Relaxed structures: P21/m ZrTe3(001) on I4/mcm Ta5Si3(110)

6 cells of ZrTe3(001) on 4 of Ta5Si3(110), with [1-20] along [001]; the film is strained by +3.9% and −2.5% in the plane and −0.7% along its normal. The learned potential PET-MAD placed the film on the substrate, for up to three pairs of terminations. DFT then relaxed up to 6 Å on each side of the interface, with the rest of the substrate held and the rest of the film rigid, and the same atoms of each slab alone.

The interface (48 Si, 80 Ta, 72 Te and 24 Zr atoms), relaxed in r2SCAN+rVV10:
224
Lattice="-10.161 0 0 0 -14.0501 0 0 0 44.8" pbc="T T F"
Si -5.083 -12.82 6.691
Si -0.002 -12.82 6.691
Si -5.083 -8.253 6.69
Si -0.003 -8.253 6.69
Si -7.623 -5.795 6.691
Si -2.542 -5.795 6.691
Si -7.623 -1.228 6.69
Si -2.543 -1.228 6.69
Ta -8.893 -10.536 6.82
Ta -6.35 -10.537 6.824
Ta -3.812 -10.536 6.82
Ta -1.269 -10.537 6.824
Ta -8.89 -3.512 6.824
Ta -6.353 -3.511 6.82
Ta -3.809 -3.512 6.824
Ta -1.272 -3.511 6.82
Ta -7.619 -13.018 8.024
Ta -2.539 -13.018 8.024
Ta -7.62 -8.052 8.018
Ta -2.539 -8.052 8.018
Ta -10.16 -5.993 8.024
Ta -5.079 -5.993 8.024
Ta -10.16 -1.027 8.018
Ta -5.079 -1.027 8.018
Si -7.627 -10.533 9.045
Si -2.546 -10.533 9.045
Si -5.087 -3.508 9.045
Si -0.006 -3.508 9.045
Ta -5.081 -11.962 9.235
Ta 0 -11.962 9.235
Ta -5.082 -9.112 9.235
Ta -0.001 -9.112 9.235
Ta -7.621 -4.936 9.235
Ta -2.541 -4.936 9.235
Ta -7.622 -2.087 9.235
Ta -2.542 -2.087 9.235
Si -8.893 -7.025 10.149
Si -6.353 -7.025 10.149
Si -3.813 -7.025 10.149
Si -1.272 -7.025 10.149
Si -8.893 0 10.149
Si -6.353 0.001 10.149
Si -3.813 0 10.149
Si -1.272 0.001 10.149
Ta -7.62 -11.987 11.209
Ta -2.539 -11.987 11.209
Ta -7.621 -9.086 11.211
Ta -2.541 -9.086 11.211
Ta -10.16 -4.962 11.209
Ta -5.08 -4.962 11.209
Ta -5.081 -2.061 11.211
Ta -0.001 -2.061 11.211
Si -5.081 -10.538 11.375
Si 0 -10.538 11.375
Si -7.621 -3.513 11.375
Si -2.54 -3.513 11.375
Ta -5.081 -13.033 12.259
Ta 0 -13.033 12.259
Ta -5.081 -8.042 12.259
Ta 0 -8.042 12.259
Ta -7.621 -6.008 12.259
Ta -2.54 -6.008 12.259
Ta -7.621 -1.017 12.259
Ta -2.54 -1.017 12.259
Si -7.621 -12.861 13.698
Si -2.54 -12.861 13.698
Ta -8.891 -10.538 13.698
Ta -6.351 -10.538 13.698
Ta -3.81 -10.538 13.698
Ta -1.27 -10.538 13.698
Si -7.621 -8.214 13.698
Si -2.54 -8.214 13.698
Si -5.081 -5.836 13.698
Si 0 -5.836 13.698
Ta -8.891 -3.513 13.698
Ta -6.351 -3.513 13.698
Ta -3.81 -3.513 13.698
Ta -1.27 -3.513 13.698
Si -5.081 -1.189 13.698
Si 0 -1.189 13.698
Ta -5.083 -8.053 15.121
Ta -0.006 -8.047 15.13
Ta -7.619 -5.997 15.121
Ta -2.535 -6.003 15.13
Ta -10.158 -13.054 15.152
Ta -5.088 -13.061 15.159
Ta -7.614 -0.99 15.159
Ta -2.544 -0.996 15.152
Si -5.088 -10.559 16.02
Si -0.002 -10.549 16.01
Si -7.613 -3.491 16.019
Si -2.538 -3.501 16.01
Ta -7.614 -11.988 16.23
Ta -2.539 -11.985 16.224
Ta -7.623 -9.105 16.208
Ta -2.542 -9.114 16.219
Ta -5.08 -4.945 16.208
Ta 0.001 -4.937 16.219
Ta -5.088 -2.063 16.23
Ta -0.001 -2.065 16.224
Si -3.804 -14.046 17.244
Si -8.9 -7.018 17.174
Si -6.351 -7.025 17.161
Si -3.803 -7.032 17.174
Si -1.271 -7.025 17.171
Si -8.898 -0.004 17.245
Si -1.27 0 17.218
Si -6.351 0 17.261
Ta -10.144 -9.091 18.141
Ta -5.072 -9.083 18.14
Ta -7.631 -4.968 18.14
Ta -2.56 -4.96 18.141
Ta -5.08 -11.959 18.23
Ta -0.005 -11.951 18.202
Ta -7.623 -2.092 18.229
Ta -2.536 -2.1 18.201
Si -7.684 -10.519 18.457
Si -2.597 -10.545 18.479
Si -10.105 -3.506 18.479
Si -5.019 -3.532 18.457
Ta -7.617 -7.924 19.224
Ta -5.088 -6.126 19.225
Ta -2.497 -13.162 19.32
Ta -7.673 -13.099 19.319
Ta -2.525 -7.915 19.256
Ta -0.018 -6.136 19.256
Ta -5.028 -0.952 19.318
Ta -0.045 -0.889 19.32
Te -5.764 -11.782 20.972
Te -0.451 -11.808 20.977
Te -6.936 -2.265 20.969
Te -2.093 -2.243 20.976
Te -2.102 -9.471 21.556
Te -6.976 -9.305 21.581
Te -3.847 -7.083 21.605
Te -8.863 -6.971 21.606
Te -5.736 -4.749 21.581
Te -0.443 -4.58 21.556
Te -3.877 -13.872 21.715
Te -8.829 -0.18 21.716
Zr -8.07 -11.715 23.04
Zr -4.637 -2.337 23.038
Zr -1.274 -0.001 23.013
Zr -1.275 -7.025 23.11
Zr -4.542 -9.374 23.309
Zr -8.169 -4.681 23.312
Te -9.754 -9.412 24.233
Te -2.953 -4.645 24.231
Te -6.352 -0.004 24.236
Te -2.944 -11.723 24.252
Te -6.353 -7.03 24.331
Te -9.764 -2.334 24.251
Te -9.768 -12.867 25.189
Te -6.386 -10.601 25.226
Te -6.324 -3.449 25.226
Te -2.941 -1.185 25.189
Te -2.92 -8.143 25.321
Te -9.792 -5.907 25.321
Zr -4.662 -12.881 26.439
Zr -1.275 -10.539 26.439
Zr -8.049 -8.198 26.439
Zr -4.662 -5.856 26.439
Zr -1.275 -3.514 26.439
Zr -8.049 -1.173 26.439
Te -7.168 -12.903 28.059
Te -2.184 -12.823 28.147
Te -3.781 -10.561 28.059
Te -8.958 -10.481 28.147
Te -0.394 -8.22 28.059
Te -5.571 -8.139 28.147
Te -7.168 -5.878 28.059
Te -2.184 -5.798 28.147
Te -8.958 -3.456 28.147
Te -3.781 -3.536 28.059
Te -0.394 -1.194 28.059
Te -5.571 -1.114 28.147
Te -9.72 -12.856 31.419
Te -6.333 -10.514 31.419
Te -2.946 -8.173 31.419
Te -9.72 -5.831 31.419
Te -6.333 -3.49 31.419
Te -2.946 -1.148 31.419
Te -4.76 -12.788 31.517
Te -1.373 -10.446 31.517
Te -8.147 -8.104 31.517
Te -4.76 -5.763 31.517
Te -1.373 -3.421 31.517
Te -8.147 -1.079 31.517
Zr -7.259 -12.801 33.133
Zr -3.872 -10.459 33.133
Zr -0.485 -8.118 33.133
Zr -7.259 -5.776 33.133
Zr -3.872 -3.434 33.133
Zr -0.485 -1.093 33.133
Te -2.173 -12.809 34.308
Te -8.947 -10.467 34.308
Te -5.56 -8.125 34.308
Te -2.173 -5.784 34.308
Te -8.947 -3.442 34.308
Te -5.56 -1.1 34.308
Te -8.957 -13.968 35.301
Te -5.57 -11.626 35.301
Te -2.183 -9.284 35.301
Te -8.957 -6.943 35.301
Te -5.57 -4.601 35.301
Te -2.183 -2.259 35.301
Zr -3.87 -13.97 36.49
Zr -0.483 -11.628 36.49
Zr -7.257 -9.286 36.49
Zr -3.87 -6.945 36.49
Zr -0.483 -4.603 36.49
Zr -7.257 -2.261 36.49
Te -6.373 -13.985 38.093
Te -2.986 -11.643 38.093
Te -9.76 -9.301 38.093
Te -6.373 -6.959 38.093
Te -2.986 -4.618 38.093
Te -9.76 -2.276 38.093
Te -1.389 -13.927 38.162
Te -8.163 -11.585 38.162
Te -4.776 -9.243 38.162
Te -1.389 -6.902 38.162
Te -8.163 -4.56 38.162
Te -4.776 -2.218 38.162

The strained slab of P21/m ZrTe3(001) alone (72 Te and 24 Zr atoms), relaxed in r2SCAN+rVV10:
96
Lattice="-10.161 0 0 0 -14.0501 0 0 0 30.24" pbc="T T F"
Te -0.359 -11.761 6.73
Te -7.138 -9.412 6.743
Te -3.746 -7.077 6.73
Te -0.364 -4.729 6.743
Te -7.133 -2.394 6.73
Te -3.751 -0.046 6.743
Te -8.963 -14.035 6.789
Te -5.58 -11.687 6.776
Te -2.189 -9.352 6.788
Te -8.967 -7.004 6.776
Te -5.576 -4.668 6.789
Te -2.193 -2.321 6.776
Zr -8.059 -11.712 8.424
Zr -4.672 -9.37 8.423
Zr -1.285 -7.029 8.424
Zr -8.059 -4.687 8.423
Zr -4.672 -2.345 8.424
Zr -1.285 -0.004 8.423
Te -2.974 -11.714 9.588
Te -9.748 -9.372 9.588
Te -6.361 -7.03 9.588
Te -2.974 -4.688 9.588
Te -9.748 -2.347 9.588
Te -6.361 -0.005 9.588
Te -9.757 -12.879 10.605
Te -6.369 -10.539 10.604
Te -2.983 -8.196 10.605
Te -9.756 -5.855 10.604
Te -6.37 -3.513 10.605
Te -2.982 -1.172 10.605
Zr -4.671 -12.881 11.765
Zr -1.284 -10.539 11.765
Zr -8.058 -8.197 11.765
Zr -4.671 -5.856 11.765
Zr -1.284 -3.514 11.765
Zr -8.058 -1.172 11.765
Te -7.177 -12.903 13.385
Te -3.79 -10.561 13.385
Te -0.403 -8.219 13.385
Te -7.177 -5.878 13.385
Te -3.79 -3.536 13.385
Te -0.403 -1.194 13.385
Te -2.193 -12.822 13.472
Te -8.967 -10.481 13.472
Te -5.58 -8.139 13.472
Te -2.193 -5.797 13.472
Te -8.967 -3.456 13.472
Te -5.58 -1.114 13.472
Te -9.729 -12.856 16.744
Te -6.342 -10.514 16.744
Te -2.955 -8.173 16.744
Te -9.729 -5.831 16.744
Te -6.342 -3.489 16.744
Te -2.955 -1.147 16.744
Te -4.769 -12.788 16.843
Te -1.382 -10.446 16.843
Te -8.156 -8.104 16.843
Te -4.769 -5.762 16.843
Te -1.382 -3.421 16.843
Te -8.156 -1.079 16.843
Zr -7.268 -12.801 18.458
Zr -3.881 -10.459 18.458
Zr -0.494 -8.117 18.458
Zr -7.268 -5.776 18.458
Zr -3.881 -3.434 18.458
Zr -0.494 -1.092 18.458
Te -2.182 -12.808 19.634
Te -8.956 -10.467 19.634
Te -5.569 -8.125 19.634
Te -2.182 -5.783 19.634
Te -8.956 -3.442 19.634
Te -5.569 -1.1 19.634
Te -8.966 -13.968 20.627
Te -5.579 -11.626 20.627
Te -2.192 -9.284 20.627
Te -8.966 -6.942 20.627
Te -5.579 -4.601 20.627
Te -2.192 -2.259 20.627
Zr -3.879 -13.969 21.816
Zr -0.492 -11.628 21.816
Zr -7.266 -9.286 21.816
Zr -3.879 -6.944 21.816
Zr -0.492 -4.603 21.816
Zr -7.266 -2.261 21.816
Te -6.382 -13.984 23.419
Te -2.995 -11.643 23.419
Te -9.769 -9.301 23.419
Te -6.382 -6.959 23.419
Te -2.995 -4.617 23.419
Te -9.769 -2.276 23.419
Te -1.398 -13.926 23.488
Te -8.172 -11.585 23.488
Te -4.785 -9.243 23.488
Te -1.398 -6.901 23.488
Te -8.172 -4.559 23.488
Te -4.785 -2.218 23.488

The interface (48 Si, 80 Ta, 72 Te and 24 Zr atoms), relaxed in r2SCAN+rVV10:
224
Lattice="-10.161 0 0 0 -14.0501 0 0 0 46.08" pbc="T T F"
Si -6.347 -14.049 7.01
Si -1.267 -14.049 7.01
Si -8.888 -7.024 7.01
Si -6.348 -7.025 7.008
Si -3.807 -7.024 7.01
Si -1.268 -7.025 7.008
Si -8.889 0 7.008
Si -3.808 0 7.008
Ta -10.154 -11.983 8.053
Ta -5.074 -11.983 8.053
Si -7.619 -10.539 8.077
Si -2.538 -10.539 8.077
Ta -10.155 -9.089 8.055
Ta -5.074 -9.089 8.055
Ta -7.614 -4.958 8.053
Ta -2.533 -4.958 8.053
Si -10.159 -3.514 8.077
Si -5.079 -3.514 8.077
Ta -7.615 -2.064 8.055
Ta -2.534 -2.064 8.055
Ta -7.616 -13.022 9.1
Ta -2.536 -13.022 9.1
Ta -7.615 -8.056 9.098
Ta -2.534 -8.056 9.098
Ta -10.156 -5.996 9.1
Ta -5.076 -5.996 9.1
Ta -10.155 -1.031 9.098
Ta -5.075 -1.031 9.098
Si -5.085 -12.858 10.507
Si -0.004 -12.858 10.507
Ta -8.887 -10.539 10.501
Ta -6.355 -10.538 10.5
Ta -3.807 -10.539 10.501
Ta -1.275 -10.538 10.5
Si -5.084 -8.218 10.509
Si -0.003 -8.218 10.509
Si -7.625 -5.833 10.507
Si -2.545 -5.833 10.507
Ta -8.896 -3.513 10.5
Ta -6.347 -3.514 10.501
Ta -3.815 -3.513 10.5
Ta -1.266 -3.514 10.501
Si -7.624 -1.193 10.509
Si -2.543 -1.193 10.509
Ta -7.621 -13.035 11.947
Ta -2.54 -13.035 11.947
Ta -7.62 -8.04 11.946
Ta -2.539 -8.04 11.946
Ta -5.081 -6.01 11.947
Ta 0 -6.01 11.947
Ta -10.16 -1.015 11.946
Ta -5.079 -1.015 11.946
Si -7.621 -10.538 12.826
Si -2.54 -10.538 12.826
Si -5.081 -3.513 12.826
Si 0 -3.513 12.826
Ta -5.081 -11.977 12.998
Ta 0 -11.977 12.998
Ta -5.081 -9.098 12.998
Ta 0 -9.098 12.998
Ta -7.621 -4.952 12.998
Ta -2.54 -4.952 12.998
Ta -7.621 -2.073 12.998
Ta -2.54 -2.073 12.998
Si -8.891 -7.025 14.015
Si -6.351 -7.025 14.015
Si -3.81 -7.025 14.015
Si -1.27 -7.025 14.015
Si -8.891 0 14.015
Si -6.351 0 14.015
Si -3.81 0 14.015
Si -1.27 0 14.015
Ta -7.607 -11.984 15.037
Ta -2.534 -11.988 15.041
Ta -7.61 -9.088 15.03
Ta -2.528 -9.095 15.025
Ta -5.09 -4.961 15.027
Ta -0.01 -4.962 15.032
Ta -5.086 -2.064 15.043
Ta -0.018 -2.067 15.035
Si -5.074 -10.541 15.187
Si -0.006 -10.535 15.184
Si -7.613 -3.512 15.19
Si -2.559 -3.513 15.187
Ta -10.15 -13.033 16.094
Ta -5.068 -13.034 16.125
Ta -10.141 -8.037 16.113
Ta -5.052 -8.048 16.115
Ta -7.643 -6.005 16.12
Ta -2.567 -6.015 16.118
Ta -7.633 -1.02 16.101
Ta -2.56 -1.01 16.104
Ta -8.83 -10.55 17.45
Ta -8.947 -3.492 17.449
Ta -6.29 -10.555 17.542
Ta -3.747 -10.564 17.454
Ta -1.206 -10.567 17.534
Si -2.475 -8.261 17.527
Si -7.553 -8.237 17.53
Si -5.141 -5.802 17.533
Si -0.049 -5.798 17.545
Ta -3.868 -3.491 17.479
Ta -1.323 -3.497 17.506
Si -0.062 -1.184 17.544
Si -7.581 -12.865 17.555
Si -2.504 -12.864 17.595
Ta -6.412 -3.492 17.552
Si -5.125 -1.183 17.574
Ta -10.143 -13.016 18.911
Ta -10.089 -8.01 18.924
Ta -4.999 -8.015 18.918
Ta -2.579 -6.074 18.94
Ta -7.744 -1.062 18.91
Ta -5.027 -13.013 18.965
Ta -7.672 -6.034 18.95
Ta -2.576 -1.047 18.951
Si -9.978 -10.459 19.821
Si -4.856 -10.47 19.798
Si -7.826 -3.557 19.826
Si -2.671 -3.635 19.794
Ta -7.679 -11.951 19.992
Ta -2.432 -9.163 19.951
Ta -7.528 -9.08 19.958
Ta -5.117 -4.93 19.968
Ta -0.071 -4.925 19.994
Ta -5.018 -2.123 20.011
Ta -0.037 -2.067 19.978
Ta -2.503 -11.984 20.093
Te -6.493 -0.09 21.22
Te -9.869 -13.654 21.586
Te -2.889 -1.057 21.757
Te -6.519 -10.698 22.273
Te -0.86 -10.511 22.405
Te -6.342 -3.308 22.376
Te -0.815 -3.326 22.436
Te -2.763 -8.058 22.486
Te -7.753 -8.034 22.523
Te -9.448 -5.838 22.525
Te -4.391 -5.799 22.52
Te -3.933 -12.524 22.577
Zr -5.126 -1.003 23.873
Zr -1.54 -12.891 24.021
Zr -1.819 -5.719 24.088
Zr -8.627 -10.334 24.225
Zr -5.23 -8.124 24.16
Zr -8.614 -3.561 24.243
Te -6.957 -12.822 25.099
Te -3.486 -3.36 25.142
Te -0.038 -1.129 25.138
Te -3.565 -10.409 25.214
Te -0.169 -8.077 25.237
Te -6.889 -5.778 25.253
Te -3.457 -13.956 26.078
Te -6.832 -2.189 26.12
Te -0.143 -11.614 26.22
Te -3.528 -6.9 26.206
Te -6.9 -9.272 26.269
Te -0.202 -4.613 26.273
Zr -8.6 -13.943 27.374
Zr -5.213 -11.601 27.374
Zr -1.826 -9.259 27.374
Zr -8.6 -6.917 27.374
Zr -5.213 -4.576 27.374
Zr -1.826 -2.234 27.374
Te -0.945 -13.964 28.994
Te -7.719 -11.623 28.994
Te -4.332 -9.281 28.994
Te -0.945 -6.939 28.994
Te -7.719 -4.598 28.994
Te -4.332 -2.256 28.994
Te -6.122 -13.884 29.081
Te -2.735 -11.542 29.081
Te -9.508 -9.201 29.081
Te -6.122 -6.859 29.081
Te -2.735 -4.517 29.081
Te -9.508 -2.176 29.081
Te -3.497 -13.918 32.353
Te -0.11 -11.576 32.353
Te -6.884 -9.234 32.353
Te -3.497 -6.893 32.353
Te -0.11 -4.551 32.353
Te -6.884 -2.209 32.353
Te -8.697 -13.849 32.452
Te -5.311 -11.508 32.452
Te -1.923 -9.166 32.452
Te -8.697 -6.824 32.452
Te -5.311 -4.482 32.452
Te -1.923 -2.141 32.452
Zr -1.035 -13.862 34.067
Zr -7.809 -11.521 34.067
Zr -4.422 -9.179 34.067
Zr -1.035 -6.837 34.067
Zr -7.809 -4.496 34.067
Zr -4.422 -2.154 34.067
Te -6.11 -13.87 35.242
Te -2.723 -11.528 35.242
Te -9.497 -9.187 35.242
Te -6.11 -6.845 35.242
Te -2.723 -4.503 35.242
Te -9.497 -2.162 35.242
Te -9.508 -12.688 36.236
Te -6.121 -10.346 36.236
Te -2.734 -8.004 36.236
Te -9.508 -5.663 36.236
Te -6.121 -3.321 36.236
Te -2.734 -0.979 36.236
Zr -4.42 -12.689 37.425
Zr -1.033 -10.348 37.425
Zr -7.808 -8.006 37.425
Zr -4.42 -5.664 37.425
Zr -1.033 -3.323 37.425
Zr -7.808 -0.981 37.425
Te -6.923 -12.704 39.028
Te -3.536 -10.363 39.028
Te -0.149 -8.021 39.028
Te -6.923 -5.679 39.028
Te -3.536 -3.337 39.028
Te -0.149 -0.996 39.028
Te -1.939 -12.646 39.097
Te -8.713 -10.305 39.097
Te -5.326 -7.963 39.097
Te -1.939 -5.621 39.097
Te -8.713 -3.28 39.097
Te -5.326 -0.938 39.097

The interface (48 Si, 80 Ta, 72 Te and 24 Zr atoms), relaxed in r2SCAN+rVV10:
224
Lattice="-10.161 0 0 0 -14.0501 0 0 0 46.08" pbc="T T F"
Si -7.616 -10.54 7.049
Si -2.536 -10.54 7.049
Si -10.157 -3.515 7.049
Si -5.076 -3.515 7.049
Ta -5.082 -11.938 7.114
Ta -0.002 -11.938 7.114
Ta -5.08 -9.136 7.117
Ta 0.001 -9.136 7.117
Ta -7.623 -4.913 7.114
Ta -2.542 -4.913 7.114
Ta -7.62 -2.111 7.117
Ta -2.54 -2.111 7.117
Ta -7.621 -13.051 8.051
Ta -2.541 -13.051 8.051
Ta -7.619 -8.025 8.05
Ta -2.539 -8.025 8.05
Ta -5.081 -6.026 8.051
Ta -0.001 -6.026 8.051
Ta -10.16 -1 8.05
Ta -5.079 -1 8.05
Si -5.084 -12.848 9.487
Si -0.004 -12.848 9.487
Ta -8.888 -10.539 9.457
Ta -6.354 -10.538 9.459
Ta -3.808 -10.539 9.457
Ta -1.274 -10.538 9.459
Si -5.085 -8.228 9.488
Si -0.004 -8.228 9.488
Si -7.625 -5.822 9.487
Si -2.544 -5.822 9.487
Ta -8.894 -3.513 9.459
Ta -6.348 -3.514 9.457
Ta -3.814 -3.513 9.459
Ta -1.268 -3.514 9.457
Si -7.625 -1.203 9.488
Si -2.544 -1.203 9.488
Ta -7.621 -13.035 10.895
Ta -2.541 -13.035 10.895
Ta -7.621 -8.039 10.894
Ta -2.54 -8.039 10.894
Ta -5.081 -6.01 10.895
Ta 0 -6.01 10.895
Ta -5.08 -1.014 10.894
Ta 0 -1.014 10.894
Si -7.625 -10.536 11.789
Si -2.545 -10.536 11.789
Si -5.085 -3.511 11.789
Si -0.005 -3.511 11.789
Ta -5.081 -11.977 11.966
Ta 0 -11.977 11.966
Ta -5.081 -9.098 11.966
Ta 0 -9.098 11.966
Ta -7.621 -4.952 11.966
Ta -2.54 -4.952 11.966
Ta -7.621 -2.073 11.966
Ta -2.54 -2.073 11.966
Si -8.891 -7.025 12.983
Si -6.351 -7.025 12.983
Si -3.81 -7.025 12.983
Si -1.27 -7.025 12.983
Si -8.891 0 12.983
Si -6.351 0 12.983
Si -3.81 0 12.983
Si -1.27 0 12.983
Ta -7.621 -11.977 14
Ta -2.54 -11.977 14
Ta -7.621 -9.098 14
Ta -2.54 -9.098 14
Ta -5.081 -4.952 14
Ta 0 -4.952 14
Ta -5.081 -2.073 14
Ta 0 -2.073 14
Si -5.081 -10.538 14.172
Si 0 -10.538 14.172
Si -7.621 -3.513 14.172
Si -2.54 -3.513 14.172
Ta -0.005 -8.04 15.048
Ta -10.16 -13.042 15.061
Ta -5.084 -13.039 15.06
Ta -5.08 -8.04 15.052
Ta -7.62 -6.001 15.055
Ta -2.54 -6.001 15.055
Ta -7.627 -1.021 15.066
Ta -2.543 -1.026 15.063
Si -7.636 -12.87 16.499
Si -2.557 -12.877 16.483
Ta -8.895 -10.532 16.469
Ta -6.364 -10.534 16.473
Ta -3.817 -10.533 16.453
Ta -1.284 -10.54 16.471
Si -7.631 -8.199 16.494
Si -2.554 -8.201 16.492
Si -10.155 -5.835 16.498
Si -5.082 -5.84 16.503
Ta -8.894 -3.507 16.506
Ta -6.355 -3.51 16.497
Ta -3.817 -3.509 16.508
Ta -1.274 -3.514 16.491
Si -5.092 -1.194 16.531
Si -0.017 -1.198 16.53
Ta -5.147 -13.007 17.917
Ta -0.068 -13.027 17.928
Ta -0.033 -8.051 17.904
Ta -5.119 -8.047 17.939
Ta -7.608 -5.982 17.939
Ta -2.532 -5.984 17.943
Ta -7.633 -1.033 17.977
Ta -2.555 -1.035 17.963
Si -5.059 -10.532 18.786
Si -0.003 -10.529 18.8
Ta -7.688 -11.963 18.94
Ta -2.587 -11.995 18.905
Ta -7.631 -9.063 18.94
Ta -2.555 -9.072 18.937
Ta -5.086 -4.931 18.947
Si -7.609 -3.514 18.898
Si -2.51 -3.513 18.888
Ta -0.007 -4.952 18.954
Ta -0.024 -2.074 19.047
Ta -5.117 -2.046 19.056
Si -3.856 -13.975 19.944
Si -8.918 -7.042 19.93
Si -8.941 -13.986 19.96
Si -6.41 -13.981 20.035
Si -6.359 -6.986 20.045
Si -3.837 -7.029 19.951
Si -1.275 -7.024 20.014
Si -1.322 -0.005 20.052
Te -2.004 -10.584 21.17
Te -7.425 -10.585 21.264
Te -10.046 -2.476 22.127
Te -4.947 -2.356 22.123
Te -8.241 -4.722 22.377
Te -3.308 -4.659 22.381
Te -1.657 -13.807 22.631
Te -4.483 -9.88 22.624
Te -6.69 -13.824 22.662
Te -9.65 -9.145 22.658
Te -6.361 -7.106 22.675
Te -1.425 -6.987 22.669
Zr -2.367 -2.366 23.983
Zr -5.717 -4.619 24.081
Zr -9.255 -0.173 24.104
Zr -2.125 -9.357 24.223
Zr -8.977 -6.883 24.21
Zr -5.664 -11.732 24.433
Te -0.555 -11.739 25.2
Te -7.413 -2.356 25.222
Te -3.977 -0.009 25.248
Te -7.351 -9.422 25.284
Te -3.956 -7.054 25.288
Te -0.611 -4.642 25.263
Te -3.995 -3.482 26.205
Te -0.661 -1.264 26.233
Te -7.527 -12.974 26.262
Te -3.866 -10.539 26.349
Te -0.533 -8.135 26.327
Te -7.279 -5.819 26.305
Zr -2.283 -12.895 27.444
Zr -9.057 -10.553 27.444
Zr -5.67 -8.211 27.444
Zr -2.283 -5.87 27.444
Zr -9.057 -3.528 27.444
Zr -5.67 -1.187 27.444
Te -4.789 -12.917 29.064
Te -1.402 -10.575 29.064
Te -8.176 -8.233 29.064
Te -4.789 -5.892 29.064
Te -1.402 -3.55 29.064
Te -8.176 -1.208 29.064
Te -9.966 -12.836 29.151
Te -6.579 -10.495 29.151
Te -3.192 -8.153 29.151
Te -9.966 -5.811 29.151
Te -6.579 -3.47 29.151
Te -3.192 -1.128 29.151
Te -7.341 -12.87 32.423
Te -3.954 -10.528 32.423
Te -0.567 -8.187 32.423
Te -7.341 -5.845 32.423
Te -3.954 -3.503 32.423
Te -0.567 -1.162 32.423
Te -2.381 -12.802 32.522
Te -9.155 -10.46 32.522
Te -5.768 -8.118 32.522
Te -2.381 -5.777 32.522
Te -9.155 -3.435 32.522
Te -5.768 -1.093 32.522
Zr -4.88 -12.815 34.138
Zr -1.493 -10.473 34.138
Zr -8.267 -8.131 34.138
Zr -4.88 -5.79 34.138
Zr -1.493 -3.448 34.138
Zr -8.267 -1.106 34.138
Te -9.955 -12.823 35.313
Te -6.568 -10.481 35.313
Te -3.181 -8.139 35.313
Te -9.955 -5.798 35.313
Te -6.568 -3.456 35.313
Te -3.181 -1.114 35.313
Te -6.578 -13.982 36.306
Te -3.191 -11.64 36.306
Te -9.965 -9.298 36.306
Te -6.578 -6.957 36.306
Te -3.191 -4.615 36.306
Te -9.965 -2.273 36.306
Zr -1.491 -13.983 37.495
Zr -8.265 -11.642 37.495
Zr -4.878 -9.3 37.495
Zr -1.491 -6.959 37.495
Zr -8.265 -4.617 37.495
Zr -4.878 -2.275 37.495
Te -3.994 -13.998 39.098
Te -0.607 -11.657 39.098
Te -7.381 -9.315 39.098
Te -3.994 -6.973 39.098
Te -0.607 -4.632 39.098
Te -7.381 -2.29 39.098
Te -9.171 -13.94 39.167
Te -5.784 -11.599 39.167
Te -2.397 -9.257 39.167
Te -9.171 -6.915 39.167
Te -5.784 -4.574 39.167
Te -2.397 -2.232 39.167
